Relaxed structures: P4/nmm PbBrF(001) on F-43m GaAs(100)

2 cells of PbBrF(001) on 2 of GaAs(100), with [1-10] along [001]; the film is strained by −4.3% and −4.3% in the plane and +7.3% along its normal. The learned potential PET-MAD placed the film on the substrate, for up to three pairs of terminations. DFT then relaxed up to 6 Å on each side of the interface, with the rest of the substrate held and the rest of the film rigid, and the same atoms of each slab alone.

The interface (16 As, 12 Br, 12 F, 16 Ga and 12 Pb atoms), relaxed in r2SCAN+rVV10:
68
Lattice="3.9949 3.9949 0 -3.9949 3.9949 0 0 0 60.48" pbc="T T F"
Ga -3.994 3.994 7.821
As -0.006 2.286 7.915
As -0.003 5.702 7.915
Ga 1.994 1.995 9.423
Ga 1.993 5.991 9.422
As -2 3.992 10.871
As 1.999 3.991 10.869
Ga 0 0 12.278
Ga 0 3.995 12.278
As 0 1.998 13.69
As 0 5.992 13.69
Ga -1.998 1.998 15.103
Ga 1.998 1.998 15.103
As -1.998 3.995 16.515
As 1.997 3.995 16.515
Ga 0 0 17.928
Ga 0 3.995 17.928
As 0 1.998 19.34
As 0 5.992 19.34
Ga -1.998 1.998 20.753
Ga 1.998 1.998 20.753
As -1.998 3.995 22.165
As 1.997 3.995 22.165
Ga 0 0 23.584
Ga 0 3.995 23.574
As 0.001 2.006 24.99
As 0.001 5.985 24.99
Ga -1.996 1.997 26.424
Ga -1.996 5.992 26.424
As -2.284 3.995 27.921
As 2.287 3.995 27.921
Ga 0.002 3.995 28.17
Br -0.004 2.04 30.593
Br -0.004 5.959 30.592
Pb -2.004 4.001 31.911
Pb 1.996 4.001 31.911
F -2.002 2.003 33.442
F 1.994 2.004 33.441
F -0.003 4.003 33.433
F -0.004 0.007 33.45
Pb -0.004 2.005 34.962
Pb -0.004 6 34.962
Br -2.002 4.002 36.306
Br 1.993 4.002 36.306
Br -0.005 2.004 38.709
Br -0.005 5.999 38.709
Pb -2.001 4.003 40.031
Pb 1.994 4.003 40.031
F -0.004 0.007 41.562
F -1.999 2.006 41.56
F 1.996 2.006 41.56
F -0.004 4.002 41.562
Pb -0.003 2.004 43.088
Pb -0.003 5.999 43.088
Br -2.002 4.002 44.408
Br 1.993 4.002 44.408
Br -0.005 2.004 46.812
Br -0.005 5.999 46.812
Pb -2 4.004 48.147
Pb 1.994 4.003 48.147
F -0.002 0.013 49.682
F -1.995 2.005 49.687
F 2 2.005 49.687
F -0.001 4.008 49.682
Pb -0.002 2.006 51.224
Pb -0.002 6.001 51.224
Br -1.997 4.007 52.628
Br 1.998 4.007 52.628

The strained slab of P4/nmm PbBrF(001) alone (12 Br, 12 F and 12 Pb atoms), relaxed in r2SCAN+rVV10:
36
Lattice="3.9949 3.9949 0 -3.9949 3.9949 0 0 0 35.84" pbc="T T F"
Br -0.004 2.008 6.885
Br -0.004 6.003 6.884
Pb -2.002 4.004 8.275
Pb 1.993 4.005 8.275
F -0.004 0.01 9.799
F -2.003 2.008 9.8
F 1.993 2.008 9.8
F -0.004 4.005 9.8
Pb -0.005 2.008 11.326
Pb -0.005 6.002 11.326
Br -2.003 4.004 12.672
Br 1.992 4.004 12.672
Br -0.006 2.006 15.075
Br -0.006 6.002 15.075
Pb -2.003 4.005 16.397
Pb 1.992 4.005 16.397
F -0.006 0.009 17.927
F -2.001 2.008 17.926
F 1.994 2.008 17.926
F -0.006 4.004 17.927
Pb -0.005 2.007 19.454
Pb -0.005 6.002 19.454
Br -2.003 4.004 20.774
Br 1.992 4.004 20.774
Br -0.006 2.006 23.178
Br -0.006 6.002 23.178
Pb -2.002 4.006 24.513
Pb 1.993 4.006 24.513
F -0.003 0.016 26.047
F -0.003 4.01 26.047
F -1.997 2.008 26.052
F 1.998 2.008 26.052
Pb -0.004 2.009 27.59
Pb -0.004 6.004 27.59
Br -1.999 4.009 28.994
Br 1.996 4.009 28.994

The interface (16 As, 12 Br, 12 F, 16 Ga and 12 Pb atoms), relaxed in r2SCAN+rVV10:
68
Lattice="3.9949 3.9949 0 -3.9949 3.9949 0 0 0 61.44" pbc="T T F"
As 0.002 5.972 6.754
Ga -1.498 5.989 8.54
Ga 1.494 5.989 8.546
As -1.999 3.994 9.866
As 1.998 3.991 9.867
Ga 0 0.022 11.299
Ga -0.001 3.974 11.298
As 0 1.998 12.714
As 0 5.992 12.714
Ga -1.998 1.998 14.127
Ga 1.998 1.998 14.127
As -1.998 3.995 15.539
As 1.997 3.995 15.539
Ga 0 0 16.951
Ga 0 3.995 16.951
As 0 1.998 18.364
As 0 5.992 18.364
Ga -1.998 1.998 19.776
Ga 1.998 1.998 19.776
As -1.998 3.995 21.189
As 1.997 3.995 21.189
Ga 0 0 22.601
Ga 0 3.995 22.601
As 0.002 1.998 24.017
As -0.001 5.992 24.001
Ga -1.979 5.993 25.425
Ga 1.981 5.993 25.418
As -1.999 3.992 26.855
As 1.997 3.999 26.855
Ga -0.001 0.505 28.192
Ga -0.002 3.49 28.189
As 0.025 1.998 29.967
Br -1.935 3.992 32.581
Br 2.061 3.986 32.581
Pb 0.064 1.99 33.946
Pb 0.064 5.985 33.977
F -1.933 1.99 35.485
F -3.93 3.988 35.483
F 0.065 3.989 35.483
F -1.933 5.986 35.484
Pb -1.932 3.988 37.009
Pb 2.062 3.989 37.01
Br 0.065 1.991 38.346
Br 0.065 5.986 38.346
Br -1.933 3.988 40.749
Br 2.062 3.988 40.749
Pb 0.066 1.991 42.07
Pb 0.066 5.986 42.07
F -1.933 1.99 43.601
F -3.927 3.989 43.6
F 0.068 3.989 43.6
F -1.933 5.985 43.601
Pb -1.931 3.988 45.127
Pb 2.064 3.988 45.127
Br 0.065 1.991 46.448
Br 0.065 5.986 46.448
Br -1.933 3.988 48.851
Br 2.062 3.988 48.851
Pb 0.066 1.992 50.187
Pb 0.066 5.987 50.187
F -1.93 1.997 51.721
F -3.923 3.989 51.726
F 0.072 3.989 51.726
F -1.93 5.992 51.721
Pb -1.93 3.99 53.263
Pb 2.064 3.99 53.263
Br 0.07 1.995 54.667
Br 0.07 5.99 54.667
